Relaxed surfaces of HgCd7Te8 (F-43m)

Miller indices refer to the conventional cell with roughly a = 13.3 Å. A slab's termination, or an adsorbate's site, needn't be the most stable one. Unless it was free, the lattice is the bulk crystal's, which may come from another functional.

A (110) slab (14 Cd, 2 Hg and 16 Te atoms), relaxed in r2SCAN+rVV10 with the first 16 atoms held:
32
Lattice="9.2183 0 0 0 13.0366 0 0 0 21.3001" pbc="T T F"
Hg 0 0 9.501
Cd 4.609 0.004 9.501
Te 2.304 4.889 9.501
Te 6.914 4.889 9.501
Cd 0 6.518 9.501
Cd 4.609 6.515 9.501
Te 2.311 11.403 9.501
Te 6.907 11.403 9.501
Te 0 1.634 11.812
Te 4.609 1.629 11.806
Cd 2.307 3.259 11.803
Cd 6.911 3.259 11.803
Te 0 8.148 11.805
Te 4.609 8.152 11.799
Cd 2.302 9.777 11.808
Cd 6.916 9.777 11.808
Te 0 1.385 7.024
Te 4.609 1.383 7.034
Te 0 7.902 7.035
Te 4.609 7.896 7.031
Cd 2.305 2.697 7.794
Cd 6.913 2.697 7.794
Cd 2.307 9.209 7.796
Cd 6.911 9.209 7.796
Hg 4.609 5.939 13.498
Cd 0 5.964 13.508
Cd 0 12.473 13.509
Cd 4.609 12.471 13.511
Te 2.299 4.642 14.273
Te 6.919 4.642 14.273
Te 2.303 11.163 14.273
Te 6.915 11.163 14.273

A (110) slab (14 Cd, 2 Hg and 16 Te atoms), relaxed in r2SCAN+rVV10 with the first 16 atoms held:
32
Lattice="9.2183 0 0 0 13.0366 0 0 0 21.3001" pbc="T T F"
Te 0 1.385 5.774
Te 4.609 1.383 5.784
Te 0 7.902 5.785
Te 4.609 7.896 5.781
Cd 2.305 2.697 6.544
Cd 6.913 2.697 6.544
Cd 2.307 9.209 6.546
Cd 6.911 9.209 6.546
Hg 0 0 8.251
Cd 4.609 0.004 8.251
Te 2.304 4.889 8.251
Te 6.914 4.889 8.251
Cd 0 6.518 8.251
Cd 4.609 6.515 8.251
Te 2.311 11.403 8.251
Te 6.907 11.403 8.251
Te 0 1.681 10.533
Te 4.609 1.675 10.527
Te 0 8.196 10.524
Te 4.609 8.203 10.512
Cd 2.308 3.356 10.658
Cd 6.91 3.356 10.658
Cd 2.303 9.878 10.664
Cd 6.916 9.878 10.664
Hg 4.609 6.049 12.26
Cd 0 6.055 12.273
Cd 0 12.57 12.276
Cd 4.609 12.568 12.28
Te 2.307 4.747 13.089
Te 6.912 4.747 13.089
Te 2.303 11.267 13.094
Te 6.915 11.267 13.094

A (110) slab with CO added as an adsorbate (1 C, 14 Cd, 2 Hg, 1 O and 16 Te atoms), relaxed in r2SCAN+rVV10 with the first 16 atoms held:
34
Lattice="9.2183 0 0 0 13.0366 0 0 0 21.3001" pbc="T T F"
Te 0 1.385 5.774
Te 4.609 1.383 5.784
Te 0 7.902 5.785
Te 4.609 7.896 5.781
Cd 2.305 2.697 6.544
Cd 6.913 2.697 6.544
Cd 2.307 9.209 6.546
Cd 6.911 9.209 6.546
Hg 0 0 8.251
Cd 4.609 0.004 8.251
Te 2.304 4.889 8.251
Te 6.914 4.889 8.251
Cd 0 6.518 8.251
Cd 4.609 6.515 8.251
Te 2.311 11.403 8.251
Te 6.907 11.403 8.251
Te 0.004 1.68 10.537
Te 4.613 1.68 10.531
Te -0.001 8.192 10.506
Te 4.608 8.191 10.523
Cd 2.304 3.369 10.664
Cd 6.923 3.369 10.665
Cd 2.299 9.864 10.653
Cd 6.917 9.864 10.654
Hg 4.615 6.043 12.287
Cd 4.607 12.561 12.267
Cd 9.217 12.56 12.267
Cd 0.007 6.199 12.442
Te 2.303 4.752 13.097
Te 6.928 4.753 13.097
Te 2.301 11.254 13.088
Te 6.914 11.256 13.088
C 0.006 7.84 14.483
O 0.003 8.441 15.432
